Relaxed structures from a DFT study of (3-aminopropyl)triethoxysilane adsorbed on TiN(111), with a full layer of O in the places of the next N, and H on one O in three

They can include metastable forms and reference structures, such as a clean host or a free molecule. Learned potentials proposed many of the starting structures, and made any amorphous part.

A slab (H7N63O42Ti84), relaxed in r2SCAN+rVV10 with the first 84 atoms held:
196
Lattice="13.6884 0 0 -6.8442 11.8545 0 0 0 27" pbc="T T F"
O 4.563 0 5
O 1.629 0.565 5
O 12.385 1.129 5
O 9.452 1.694 5
O 6.518 2.258 5
O 3.585 2.822 5
O 0.652 3.387 5
O -2.281 3.951 5
O 8.474 4.516 5
O 5.541 5.08 5
O 2.607 5.645 5
O -0.326 6.21 5
O -3.259 6.774 5
O 7.496 7.338 5
O 4.563 7.903 5
O 1.63 8.467 5
O -1.304 9.032 5
O -4.237 9.597 5
O 6.518 10.161 5
O 3.585 10.726 5
O 0.652 11.29 5
Ti 9.126 0 5.95
Ti 6.192 0.565 5.95
Ti 3.259 1.129 5.95
Ti 0.326 1.694 5.95
Ti 11.081 2.258 5.95
Ti 8.148 2.822 5.95
Ti 5.215 3.387 5.95
Ti 2.281 3.951 5.95
Ti -0.652 4.516 5.95
Ti 10.103 5.08 5.95
Ti 7.17 5.645 5.95
Ti 4.237 6.21 5.95
Ti 1.304 6.774 5.95
Ti -1.63 7.338 5.95
Ti -4.563 7.903 5.95
Ti 6.192 8.467 5.95
Ti 3.259 9.032 5.95
Ti 0.326 9.597 5.95
Ti -2.607 10.161 5.95
Ti -5.541 10.726 5.95
Ti 5.215 11.29 5.95
N 0 0 7.17
N 10.755 0.565 7.17
N 7.822 1.129 7.17
N 4.889 1.694 7.17
N 1.956 2.258 7.17
N -0.978 2.822 7.17
N 9.777 3.387 7.17
N 6.844 3.951 7.17
N 3.911 4.516 7.17
N 0.978 5.08 7.17
N -1.956 5.645 7.17
N 8.8 6.21 7.17
N 5.867 6.774 7.17
N 2.933 7.338 7.17
N 0 7.903 7.17
N -2.933 8.467 7.17
N 7.822 9.032 7.17
N 4.889 9.597 7.17
N 1.956 10.161 7.17
N -0.978 10.726 7.17
N -3.911 11.29 7.17
Ti 4.563 0 8.389
Ti 1.629 0.565 8.389
Ti 12.385 1.129 8.389
Ti 9.452 1.694 8.389
Ti 6.518 2.258 8.389
Ti 3.585 2.822 8.389
Ti 0.652 3.387 8.389
Ti -2.281 3.951 8.389
Ti 8.474 4.516 8.389
Ti 5.541 5.08 8.389
Ti 2.607 5.645 8.389
Ti -0.326 6.21 8.389
Ti -3.259 6.774 8.389
Ti 7.496 7.338 8.389
Ti 4.563 7.903 8.389
Ti 1.63 8.467 8.389
Ti -1.304 9.032 8.389
Ti -4.237 9.597 8.389
Ti 6.518 10.161 8.389
Ti 3.585 10.726 8.389
Ti 0.652 11.29 8.389
N 9.124 0.002 9.613
N 6.199 0.565 9.613
N 3.261 1.125 9.612
N 0.325 1.695 9.613
N 11.088 2.258 9.613
N 8.15 2.819 9.612
N 5.213 3.389 9.613
N 2.289 3.952 9.612
N -0.65 4.512 9.612
N 10.102 5.082 9.612
N 7.177 5.645 9.613
N 4.239 6.205 9.612
N 1.303 6.776 9.613
N -1.622 7.339 9.613
N -4.561 7.899 9.612
N 6.191 8.469 9.613
N 3.266 9.032 9.613
N 0.328 9.592 9.612
N -2.609 10.163 9.613
N -5.534 10.726 9.613
N 5.217 11.286 9.612
Ti 10.76 0.563 10.834
Ti 4.895 1.691 10.834
Ti 1.96 2.257 10.834
Ti 9.783 3.385 10.834
Ti 6.849 3.95 10.833
Ti 0.983 5.078 10.834
Ti -1.951 5.644 10.835
Ti 5.872 6.771 10.833
Ti 2.938 7.337 10.834
Ti -2.928 8.464 10.834
Ti 7.826 9.031 10.834
Ti 1.962 10.159 10.834
Ti -0.973 10.725 10.833
Ti -6.839 11.852 10.834
Ti 7.826 1.128 10.851
Ti -0.973 2.822 10.851
Ti 3.916 4.515 10.852
Ti 8.805 6.209 10.851
Ti 0.005 7.903 10.851
Ti 4.894 9.596 10.851
Ti -3.905 11.289 10.85
N 1.643 0.554 12.068
N 12.391 1.139 12.067
N 9.444 1.688 12.067
N 6.532 2.248 12.068
N 3.591 2.833 12.068
N 0.645 3.382 12.066
N -2.269 3.942 12.067
N 8.48 4.527 12.068
N 5.533 5.075 12.067
N 2.621 5.635 12.068
N -0.32 6.221 12.068
N -3.267 6.769 12.067
N 7.509 7.329 12.067
N 4.569 7.913 12.068
N 1.622 8.462 12.067
N -1.291 9.022 12.068
N -4.231 9.607 12.068
N 6.511 10.156 12.067
N 3.598 10.716 12.067
N 0.658 11.3 12.068
N -2.289 11.85 12.067
Ti 0.39 1.64 13.247
Ti 5.28 3.333 13.248
Ti -0.634 4.593 13.248
Ti 10.169 5.028 13.247
Ti 4.255 6.288 13.25
Ti 1.369 6.719 13.249
Ti -4.543 7.981 13.25
Ti 6.257 8.415 13.247
Ti -2.542 10.108 13.247
Ti 5.233 11.367 13.249
Ti 2.348 11.801 13.249
Ti 6.117 0.536 13.251
Ti 3.276 1.208 13.251
Ti 11.007 2.23 13.252
Ti 8.168 2.901 13.25
Ti 2.206 3.925 13.251
Ti 7.094 5.617 13.252
Ti -1.705 7.309 13.253
Ti 3.184 9.005 13.251
Ti 0.345 9.675 13.25
Ti -5.618 10.698 13.254
O 10.762 0.563 14.269
O 4.896 1.691 14.269
O 1.962 2.255 14.269
O 9.785 3.385 14.268
O 6.851 3.949 14.269
O 0.985 5.079 14.269
O -1.949 5.643 14.27
O 5.874 6.772 14.268
O 2.939 7.336 14.269
O -2.926 8.466 14.269
O 7.828 9.029 14.268
O 1.962 10.159 14.269
O -0.972 10.723 14.269
O -6.837 11.853 14.269
O 7.827 1.127 14.381
O -0.972 2.82 14.382
O 3.917 4.513 14.381
O 8.804 6.207 14.381
O 0.005 7.9 14.381
O 4.894 9.593 14.382
O -3.906 11.287 14.381
H 7.829 1.124 15.344
H -0.972 2.816 15.345
H 3.918 4.511 15.343
H 8.806 6.204 15.344
H 0.007 7.897 15.343
H 4.898 9.587 15.344
H -3.904 11.284 15.344

The free adsorbate (C9H23NO3Si), relaxed in r2SCAN+rVV10:
37
C9H23NO3Si
N 0.163 4.223 -1.219
C 1.364 3.451 -0.9
C 0.993 2.138 -0.222
C 0.157 1.211 -1.108
Si -0.388 -0.332 -0.257
O -1.279 0.076 1.047
C -1.336 -0.627 2.285
C -0.387 -0.014 3.292
O -1.218 -1.206 -1.364
C -1.853 -2.444 -1.053
C -3.309 -2.233 -0.697
O 0.831 -1.254 0.352
C 1.705 -2.044 -0.448
C 3.018 -1.328 -0.69
H -0.293 4.52 -0.363
H 0.405 5.066 -1.725
H 1.881 3.238 -1.841
H 2.075 3.994 -0.258
H 1.912 1.635 0.094
H 0.44 2.361 0.699
H 0.72 0.943 -2.01
H -0.728 1.746 -1.462
H -2.369 -0.564 2.64
H -1.095 -1.685 2.136
H -0.623 1.041 3.442
H 0.641 -0.096 2.937
H -0.466 -0.526 4.253
H -1.324 -2.947 -0.232
H -1.763 -3.082 -1.936
H -3.831 -1.742 -1.519
H -3.402 -1.604 0.189
H -3.796 -3.19 -0.498
H 1.878 -2.98 0.092
H 1.224 -2.297 -1.4
H 2.861 -0.411 -1.26
H 3.702 -1.967 -1.252
H 3.488 -1.067 0.259

A slab (C9H30N64O45SiTi84), relaxed in rev-vdW-DF2 with the first 84 atoms held:
233
Lattice="13.7076 0 0 -6.8538 11.8711 0 0 0 34.0476" pbc="T T F"
O 4.569 0 5.007
O 1.631 0.566 5.007
O 12.402 1.131 5.007
O 9.465 1.696 5.007
O 6.527 2.261 5.007
O 3.59 2.826 5.007
O 0.653 3.392 5.007
O -2.284 3.956 5.007
O 8.486 4.522 5.007
O 5.549 5.087 5.007
O 2.611 5.653 5.007
O -0.327 6.219 5.007
O -3.264 6.784 5.007
O 7.506 7.348 5.007
O 4.569 7.914 5.007
O 1.632 8.479 5.007
O -1.306 9.045 5.007
O -4.243 9.61 5.007
O 6.527 10.175 5.007
O 3.59 10.741 5.007
O 0.653 11.306 5.007
Ti 9.139 0 5.958
Ti 6.201 0.566 5.958
Ti 3.264 1.131 5.958
Ti 0.327 1.696 5.958
Ti 11.097 2.261 5.958
Ti 8.159 2.826 5.958
Ti 5.222 3.392 5.958
Ti 2.284 3.956 5.958
Ti -0.653 4.522 5.958
Ti 10.117 5.087 5.958
Ti 7.18 5.653 5.958
Ti 4.243 6.219 5.958
Ti 1.306 6.784 5.958
Ti -1.632 7.348 5.958
Ti -4.569 7.914 5.958
Ti 6.201 8.479 5.958
Ti 3.264 9.045 5.958
Ti 0.327 9.61 5.958
Ti -2.611 10.175 5.958
Ti -5.549 10.741 5.958
Ti 5.222 11.306 5.958
N 0 0 7.18
N 10.77 0.566 7.18
N 7.833 1.131 7.18
N 4.896 1.696 7.18
N 1.959 2.261 7.18
N -0.979 2.826 7.18
N 9.791 3.392 7.18
N 6.854 3.956 7.18
N 3.917 4.522 7.18
N 0.979 5.087 7.18
N -1.959 5.653 7.18
N 8.812 6.219 7.18
N 5.875 6.784 7.18
N 2.937 7.348 7.18
N 0 7.914 7.18
N -2.937 8.479 7.18
N 7.833 9.045 7.18
N 4.896 9.61 7.18
N 1.959 10.175 7.18
N -0.979 10.741 7.18
N -3.917 11.306 7.18
Ti 4.569 0 8.401
Ti 1.631 0.566 8.401
Ti 12.402 1.131 8.401
Ti 9.465 1.696 8.401
Ti 6.527 2.261 8.401
Ti 3.59 2.826 8.401
Ti 0.653 3.392 8.401
Ti -2.284 3.956 8.401
Ti 8.486 4.522 8.401
Ti 5.549 5.087 8.401
Ti 2.611 5.653 8.401
Ti -0.327 6.219 8.401
Ti -3.264 6.784 8.401
Ti 7.506 7.348 8.401
Ti 4.569 7.914 8.401
Ti 1.632 8.479 8.401
Ti -1.306 9.045 8.401
Ti -4.243 9.61 8.401
Ti 6.527 10.175 8.401
Ti 3.59 10.741 8.401
Ti 0.653 11.306 8.401
N 9.135 0.002 9.627
N 6.204 0.565 9.626
N 3.267 1.126 9.626
N 0.327 1.697 9.621
N 11.101 2.261 9.623
N 8.161 2.822 9.628
N 5.221 3.394 9.628
N 2.292 3.959 9.627
N -0.65 4.522 9.623
N 10.117 5.09 9.627
N 7.186 5.654 9.628
N 4.245 6.214 9.628
N 1.305 6.786 9.628
N -1.624 7.35 9.627
N -4.567 7.908 9.627
N 6.2 8.48 9.626
N 3.269 9.042 9.628
N 0.329 9.606 9.627
N -2.609 10.173 9.625
N -5.54 10.738 9.624
N 5.223 11.301 9.624
Ti 10.769 0.564 10.842
Ti 1.968 2.258 10.844
Ti 9.793 3.388 10.849
Ti 0.987 5.091 10.847
Ti -1.95 5.659 10.85
Ti 7.837 9.04 10.849
Ti -0.973 10.738 10.85
Ti -6.841 11.866 10.837
Ti 7.828 1.126 10.863
Ti 4.903 1.695 10.854
Ti -0.973 2.827 10.859
Ti 6.859 3.956 10.851
Ti 3.918 4.522 10.876
Ti 8.819 6.214 10.871
Ti 5.88 6.782 10.853
Ti 2.94 7.344 10.859
Ti 0.007 7.913 10.869
Ti -2.932 8.474 10.853
Ti 4.899 9.608 10.867
Ti 1.964 10.174 10.85
Ti -3.905 11.3 10.861
N 1.64 0.563 12.077
N 12.403 1.139 12.062
N 9.469 1.694 12.087
N 6.545 2.25 12.085
N 3.597 2.835 12.083
N 0.653 3.386 12.063
N 11.426 3.943 12.067
N 8.492 4.533 12.086
N 5.54 5.082 12.086
N 2.622 5.644 12.09
N -0.319 6.223 12.088
N -3.271 6.776 12.085
N 7.517 7.34 12.088
N 4.576 7.925 12.087
N 1.624 8.47 12.09
N -1.291 9.029 12.084
N -4.235 9.62 12.079
N 6.523 10.166 12.071
N 3.599 10.73 12.076
N 0.661 11.317 12.084
N -2.294 11.866 12.083
Ti -0.658 4.54 13.248
Ti 5.238 11.371 13.242
Ti 6.124 0.536 13.27
Ti 3.27 1.212 13.264
Ti 0.34 1.675 13.27
Ti 11.085 2.25 13.314
Ti 8.185 2.901 13.266
Ti 5.291 3.333 13.264
Ti 2.212 3.928 13.257
Ti 10.188 5.034 13.266
Ti 7.103 5.625 13.27
Ti 4.26 6.299 13.271
Ti 1.364 6.718 13.274
Ti -1.705 7.309 13.274
Ti -4.549 7.992 13.265
Ti 6.258 8.434 13.277
Ti 3.199 9.019 13.276
Ti 0.348 9.689 13.264
Ti -2.544 10.119 13.259
Ti -5.62 10.717 13.25
Ti 2.357 11.823 13.262
O 10.784 0.561 14.294
O 4.895 1.693 14.3
O 1.947 2.258 14.313
O -0.975 2.807 14.31
O 9.805 3.384 14.301
O 6.863 3.953 14.3
O -1.942 5.638 14.312
O 5.882 6.784 14.308
O 2.941 7.345 14.312
O -2.93 8.476 14.306
O 7.841 9.051 14.301
O 1.966 10.177 14.3
O -0.974 10.734 14.301
O -6.84 11.864 14.282
O 7.84 1.125 14.407
O 3.925 4.516 14.408
O 0.976 5.064 14.355
O 8.818 6.214 14.408
O 0.006 7.914 14.414
O 4.904 9.63 14.385
O -3.91 11.303 14.395
H 7.848 1.119 15.379
H 3.972 4.511 15.379
H 8.812 6.2 15.38
H 0 7.954 15.385
H 4.897 9.81 15.37
H -3.891 11.272 15.367
H -0.583 3.149 15.733
H 0.509 4.35 15.986
H -0.259 0.459 16.305
N -0.05 3.655 16.548
H 1.472 2.247 16.6
H 2.203 9.445 16.609
H 7.423 9.474 16.6
H 4.299 8.062 16.672
H 11.954 1.187 16.855
H -3.822 9.652 16.87
O 4.767 10.041 17.012
H -0.73 4.16 17.128
C 12.885 0.72 17.221
C 0.806 2.722 17.337
H -4.597 11.232 17.255
C 4.093 8.826 17.439
C 2.603 9.075 17.565
C 7.864 9.501 17.611
C -4.487 10.18 17.573
H 2.089 8.135 17.822
H 1.418 3.323 18.027
H 7.97 8.457 17.95
C -0.002 1.677 18.105
Si 5.639 10.986 18.071
H 4.53 8.477 18.391
H 2.395 9.816 18.351
O 6.991 10.167 18.545
H -4.015 10.184 18.566
H 0.735 1.11 18.701
H -0.657 2.174 18.843
O 4.797 11.267 19.451
H 5.372 9.582 20.545
C 4.946 10.587 20.703
H 3.934 10.466 21.124
H 6.844 11.472 21.235
C 5.828 11.384 21.645
H 12.273 0.523 21.794
H 5.892 10.887 22.625

A slab (C9H30N64O45SiTi84), relaxed in vdW-DF2 with the first 84 atoms held:
233
Lattice="14.0279 0 0 -7.014 12.1485 0 0 0 34.8432" pbc="T T F"
O 4.676 0 5.124
O 1.669 0.579 5.124
O 12.692 1.157 5.124
O 9.686 1.736 5.124
O 6.68 2.314 5.124
O 3.674 2.892 5.124
O 0.668 3.471 5.124
O -2.338 4.049 5.124
O 8.684 4.628 5.124
O 5.678 5.206 5.124
O 2.672 5.785 5.124
O -0.334 6.364 5.124
O -3.34 6.942 5.124
O 7.682 7.52 5.124
O 4.676 8.099 5.124
O 1.67 8.677 5.124
O -1.336 9.256 5.124
O -4.342 9.835 5.124
O 6.68 10.413 5.124
O 3.674 10.992 5.124
O 0.668 11.57 5.124
Ti 9.352 0 6.098
Ti 6.346 0.579 6.098
Ti 3.34 1.157 6.098
Ti 0.334 1.736 6.098
Ti 11.356 2.314 6.098
Ti 8.35 2.892 6.098
Ti 5.344 3.471 6.098
Ti 2.338 4.049 6.098
Ti -0.668 4.628 6.098
Ti 10.354 5.206 6.098
Ti 7.348 5.785 6.098
Ti 4.342 6.364 6.098
Ti 1.336 6.942 6.098
Ti -1.67 7.52 6.098
Ti -4.676 8.099 6.098
Ti 6.346 8.677 6.098
Ti 3.34 9.256 6.098
Ti 0.334 9.835 6.098
Ti -2.672 10.413 6.098
Ti -5.678 10.992 6.098
Ti 5.344 11.57 6.098
N 0 0 7.348
N 11.022 0.579 7.348
N 8.016 1.157 7.348
N 5.01 1.736 7.348
N 2.005 2.314 7.348
N -1.002 2.892 7.348
N 10.02 3.471 7.348
N 7.014 4.049 7.348
N 4.008 4.628 7.348
N 1.002 5.206 7.348
N -2.004 5.785 7.348
N 9.018 6.364 7.348
N 6.013 6.942 7.348
N 3.006 7.52 7.348
N 0 8.099 7.348
N -3.006 8.677 7.348
N 8.016 9.256 7.348
N 5.01 9.835 7.348
N 2.005 10.413 7.348
N -1.002 10.992 7.348
N -4.008 11.57 7.348
Ti 4.676 0 8.597
Ti 1.669 0.579 8.597
Ti 12.692 1.157 8.597
Ti 9.686 1.736 8.597
Ti 6.68 2.314 8.597
Ti 3.674 2.892 8.597
Ti 0.668 3.471 8.597
Ti -2.338 4.049 8.597
Ti 8.684 4.628 8.597
Ti 5.678 5.206 8.597
Ti 2.672 5.785 8.597
Ti -0.334 6.364 8.597
Ti -3.34 6.942 8.597
Ti 7.682 7.52 8.597
Ti 4.676 8.099 8.597
Ti 1.67 8.677 8.597
Ti -1.336 9.256 8.597
Ti -4.342 9.835 8.597
Ti 6.68 10.413 8.597
Ti 3.674 10.992 8.597
Ti 0.668 11.57 8.597
N 3.342 1.152 9.85
N 0.333 1.738 9.848
N 11.362 2.315 9.849
N -0.666 4.625 9.849
N 6.344 8.679 9.849
N 3.346 9.255 9.85
N 0.336 9.829 9.85
N -2.672 10.413 9.849
N -5.67 10.991 9.849
N 5.345 11.565 9.848
N 9.35 0.003 9.851
N 6.352 0.579 9.85
N 8.352 2.888 9.852
N 5.342 3.474 9.851
N 2.346 4.051 9.851
N 10.353 5.208 9.851
N 7.355 5.786 9.852
N 4.344 6.358 9.851
N 1.334 6.944 9.851
N -1.663 7.521 9.85
N 9.354 8.093 9.85
Ti 11.025 0.58 11.094
Ti 8.017 1.155 11.128
Ti 5.017 1.733 11.096
Ti 2.011 2.312 11.093
Ti -0.997 2.894 11.126
Ti 10.025 3.468 11.097
Ti 7.018 4.048 11.096
Ti 4.012 4.628 11.133
Ti 1.008 5.206 11.096
Ti -1.998 5.787 11.097
Ti 9.024 6.36 11.13
Ti 6.017 6.94 11.097
Ti 3.008 7.517 11.098
Ti 0.004 8.099 11.128
Ti -3.001 8.674 11.097
Ti 8.02 9.251 11.094
Ti 5.014 9.833 11.126
Ti 2.009 10.412 11.093
Ti -0.996 10.989 11.094
Ti -3.999 11.567 11.125
Ti -7.005 12.146 11.088
N 1.683 0.572 12.359
N 12.695 1.164 12.356
N 9.683 1.732 12.368
N 6.693 2.305 12.367
N 3.679 2.901 12.367
N 0.665 3.467 12.357
N -2.33 4.039 12.361
N 8.689 4.637 12.368
N 5.671 5.202 12.367
N 2.681 5.776 12.369
N -0.328 6.371 12.368
N -3.346 6.936 12.367
N 7.691 7.512 12.368
N 4.682 8.106 12.364
N 1.663 8.671 12.366
N -1.324 9.244 12.366
N -4.335 9.842 12.362
N 6.676 10.406 12.356
N 3.682 10.984 12.357
N 0.674 11.579 12.365
N -2.344 12.143 12.365
Ti 6.257 0.545 13.583
Ti 3.353 1.25 13.58
Ti 0.388 1.683 13.57
Ti 11.288 2.284 13.604
Ti 8.374 2.982 13.581
Ti 5.42 3.406 13.578
Ti 2.247 4.017 13.582
Ti -0.656 4.694 13.575
Ti 10.431 5.144 13.579
Ti 7.257 5.755 13.584
Ti 4.361 6.456 13.58
Ti 1.407 6.873 13.585
Ti -1.757 7.484 13.586
Ti -4.656 8.189 13.578
Ti 6.41 8.625 13.587
Ti 3.265 9.228 13.578
Ti 0.358 9.925 13.578
Ti -2.596 10.349 13.575
Ti -5.762 10.961 13.569
Ti 5.362 11.646 13.568
Ti 2.416 12.088 13.578
O 11.032 0.572 14.605
O 5.013 1.732 14.608
O 2.002 2.308 14.613
O 10.028 3.467 14.609
O 7.02 4.047 14.609
O 1.002 5.196 14.627
O -1.995 5.779 14.613
O 6.016 6.944 14.616
O 3.011 7.52 14.614
O -3.002 8.675 14.613
O 8.022 9.258 14.609
O 2.011 10.411 14.606
O -0.996 10.986 14.608
O -7.001 12.142 14.592
O 8.022 1.152 14.722
O -0.998 2.877 14.687
O 4.013 4.624 14.723
O 9.022 6.36 14.724
O 0.005 8.098 14.726
O 5.014 9.845 14.694
O -4.001 11.568 14.713
H 8.028 1.146 15.692
H -0.893 2.946 15.702
H 4.029 4.614 15.693
H 9.024 6.345 15.694
H 0.004 8.111 15.696
H 4.974 9.92 15.684
H -3.99 11.55 15.683
H 13.667 0.111 16.809
H 4.23 8.006 16.936
H 0.128 4.204 16.953
H 2.174 9.464 16.952
H 7.439 9.145 17.063
H 1.257 2.047 17.154
H -4.143 9.621 17.171
N -0.366 3.365 17.262
H 12.173 0.803 17.374
O 4.773 9.948 17.402
H -5.074 11.116 17.441
C 13.093 0.32 17.719
C 4.038 8.713 17.745
C 0.591 2.428 17.933
H -1.088 3.669 17.913
C 2.545 9.008 17.872
C -4.828 10.132 17.855
H 2.002 8.073 18.047
C 7.925 9.304 18.03
H 8.162 8.326 18.458
Si 5.665 10.828 18.517
C -0.122 1.263 18.647
H 1.209 2.962 18.667
H 4.447 8.299 18.672
H 2.352 9.686 18.706
H -4.327 10.281 18.813
O 7.006 9.95 18.965
H 0.658 0.695 19.167
H -0.775 1.664 19.432
O 4.804 11.063 19.907
H 5.347 9.367 21.016
C 4.958 10.376 21.181
H 3.955 10.294 21.607
H 6.889 11.217 21.69
C 5.884 11.159 22.112
H 12.519 0.024 22.261
H 5.945 10.665 23.085

A slab (C9H30N64O45SiTi84), relaxed in rev-vdW-DF2 with the first 84 atoms held:
233
Lattice="13.7076 0 0 -6.8538 11.8711 0 0 0 34.0476" pbc="T T F"
O 4.569 0 5.007
O 1.631 0.566 5.007
O 12.402 1.131 5.007
O 9.465 1.696 5.007
O 6.527 2.261 5.007
O 3.59 2.826 5.007
O 0.653 3.392 5.007
O -2.284 3.956 5.007
O 8.486 4.522 5.007
O 5.549 5.087 5.007
O 2.611 5.653 5.007
O -0.327 6.219 5.007
O -3.264 6.784 5.007
O 7.506 7.348 5.007
O 4.569 7.914 5.007
O 1.632 8.479 5.007
O -1.306 9.045 5.007
O -4.243 9.61 5.007
O 6.527 10.175 5.007
O 3.59 10.741 5.007
O 0.653 11.306 5.007
Ti 9.139 0 5.958
Ti 6.201 0.566 5.958
Ti 3.264 1.131 5.958
Ti 0.327 1.696 5.958
Ti 11.097 2.261 5.958
Ti 8.159 2.826 5.958
Ti 5.222 3.392 5.958
Ti 2.284 3.956 5.958
Ti -0.653 4.522 5.958
Ti 10.117 5.087 5.958
Ti 7.18 5.653 5.958
Ti 4.243 6.219 5.958
Ti 1.306 6.784 5.958
Ti -1.632 7.348 5.958
Ti -4.569 7.914 5.958
Ti 6.201 8.479 5.958
Ti 3.264 9.045 5.958
Ti 0.327 9.61 5.958
Ti -2.611 10.175 5.958
Ti -5.549 10.741 5.958
Ti 5.222 11.306 5.958
N 0 0 7.18
N 10.77 0.566 7.18
N 7.833 1.131 7.18
N 4.896 1.696 7.18
N 1.959 2.261 7.18
N -0.979 2.826 7.18
N 9.791 3.392 7.18
N 6.854 3.956 7.18
N 3.917 4.522 7.18
N 0.979 5.087 7.18
N -1.959 5.653 7.18
N 8.812 6.219 7.18
N 5.875 6.784 7.18
N 2.937 7.348 7.18
N 0 7.914 7.18
N -2.937 8.479 7.18
N 7.833 9.045 7.18
N 4.896 9.61 7.18
N 1.959 10.175 7.18
N -0.979 10.741 7.18
N -3.917 11.306 7.18
Ti 4.569 0 8.401
Ti 1.631 0.566 8.401
Ti 12.402 1.131 8.401
Ti 9.465 1.696 8.401
Ti 6.527 2.261 8.401
Ti 3.59 2.826 8.401
Ti 0.653 3.392 8.401
Ti -2.284 3.956 8.401
Ti 8.486 4.522 8.401
Ti 5.549 5.087 8.401
Ti 2.611 5.653 8.401
Ti -0.327 6.219 8.401
Ti -3.264 6.784 8.401
Ti 7.506 7.348 8.401
Ti 4.569 7.914 8.401
Ti 1.632 8.479 8.401
Ti -1.306 9.045 8.401
Ti -4.243 9.61 8.401
Ti 6.527 10.175 8.401
Ti 3.59 10.741 8.401
Ti 0.653 11.306 8.401
N 9.137 0.003 9.626
N 6.209 0.567 9.627
N 3.265 1.126 9.626
N 0.324 1.697 9.626
N 11.101 2.26 9.628
N 8.162 2.824 9.626
N 5.224 3.391 9.626
N 2.292 3.955 9.624
N -0.651 4.518 9.627
N 10.116 5.09 9.628
N 7.183 5.653 9.626
N 4.246 6.213 9.626
N 1.306 6.784 9.622
N -1.627 7.348 9.624
N -4.567 7.909 9.627
N 6.2 8.481 9.627
N 3.271 9.045 9.626
N 0.328 9.608 9.623
N -2.612 10.176 9.627
N -5.542 10.741 9.627
N 5.224 11.302 9.626
Ti 1.96 2.258 10.85
Ti 0.99 5.08 10.844
Ti -1.958 5.651 10.848
Ti 2.948 7.344 10.844
Ti -2.935 8.473 10.85
Ti 1.964 10.178 10.844
Ti -0.972 10.745 10.849
Ti 10.773 0.561 10.853
Ti 7.841 1.132 10.865
Ti 4.901 1.692 10.85
Ti -0.977 2.825 10.868
Ti 9.798 3.392 10.852
Ti 6.86 3.954 10.851
Ti 3.924 4.518 10.863
Ti 8.806 6.214 10.862
Ti 5.879 6.782 10.856
Ti 0.005 7.914 10.862
Ti 7.839 9.043 10.85
Ti 4.897 9.61 10.871
Ti -3.91 11.303 10.87
Ti -6.848 11.868 10.85
N 1.644 0.554 12.083
N 12.408 1.143 12.084
N 9.454 1.688 12.085
N 6.54 2.249 12.084
N 3.596 2.837 12.078
N 0.645 3.385 12.08
N -2.272 3.946 12.084
N 8.494 4.534 12.083
N 5.537 5.083 12.082
N 2.62 5.65 12.079
N -0.33 6.225 12.069
N -3.256 6.783 12.09
N 7.524 7.338 12.083
N 4.575 7.918 12.083
N 1.63 8.477 12.062
N -1.3 9.031 12.073
N -4.237 9.62 12.085
N 6.519 10.169 12.082
N 3.602 10.733 12.081
N 0.659 11.307 12.086
N -2.292 11.864 12.081
Ti 3.196 9.017 13.244
Ti 6.128 0.531 13.266
Ti 3.284 1.207 13.26
Ti 0.394 1.644 13.265
Ti 11.015 2.231 13.27
Ti 8.176 2.907 13.266
Ti 5.28 3.347 13.266
Ti 2.221 3.939 13.26
Ti -0.632 4.598 13.261
Ti 10.187 5.04 13.261
Ti 7.107 5.624 13.263
Ti 4.244 6.287 13.277
Ti 1.317 6.762 13.258
Ti -1.635 7.345 13.332
Ti -4.544 7.989 13.266
Ti 6.268 8.422 13.26
Ti 0.322 9.629 13.272
Ti -2.542 10.122 13.264
Ti -5.625 10.71 13.269
Ti 5.24 11.387 13.261
Ti 2.342 11.804 13.266
O 10.773 0.557 14.302
O 4.903 1.692 14.297
O 1.966 2.263 14.302
O 9.797 3.392 14.3
O 6.857 3.955 14.305
O 0.989 5.089 14.293
O -1.948 5.651 14.302
O 5.876 6.782 14.296
O 2.929 7.35 14.317
O 0.013 7.907 14.318
O -2.928 8.474 14.302
O 7.84 9.039 14.303
O 1.962 10.16 14.336
O -0.967 10.736 14.303
O -6.848 11.869 14.302
O 7.838 1.13 14.408
O -0.975 2.824 14.407
O 3.919 4.509 14.407
O 8.817 6.213 14.408
O 4.903 9.611 14.406
O -3.911 11.303 14.407
H 7.843 1.153 15.379
H -0.988 2.824 15.379
H 3.879 4.42 15.395
H 8.83 6.198 15.38
H 4.946 9.672 15.375
H -3.907 11.282 15.379
H 0.714 8.14 15.741
H 2.293 7.804 16.191
H 1.74 9.366 16.165
H 1.106 5.664 16.389
H 2.561 2.422 16.549
H 6.066 5.376 16.526
H 5.316 7.744 16.521
N 1.48 8.401 16.451
H 4.993 1.869 16.631
O 3.605 4.109 17.14
C 3.18 2.744 17.403
C 6.165 6.001 17.423
H 7.175 6.441 17.424
O 3.779 6.723 17.383
C 5.156 7.134 17.423
C 1.167 5.667 17.493
C 4.396 1.853 17.554
H -0.602 6.903 17.623
H 4.075 0.814 17.735
H 0.642 4.743 17.796
Si 2.956 5.416 17.932
C 1.076 8.226 17.868
C 0.403 6.869 18.077
H 0.384 9.04 18.126
H 2.561 2.727 18.317
H 6.077 5.366 18.317
H 5.289 7.777 18.313
H 5.02 2.17 18.403
H 1.98 8.324 18.486
H 0.259 6.741 19.162
O 3.015 5.188 19.562
H 4.836 4.178 19.733
C 4.1 4.711 20.361
H 5.215 6.573 20.425
H 3.68 3.976 21.068
C 4.763 5.849 21.117
H 4.026 6.377 21.738
H 5.556 5.46 21.773
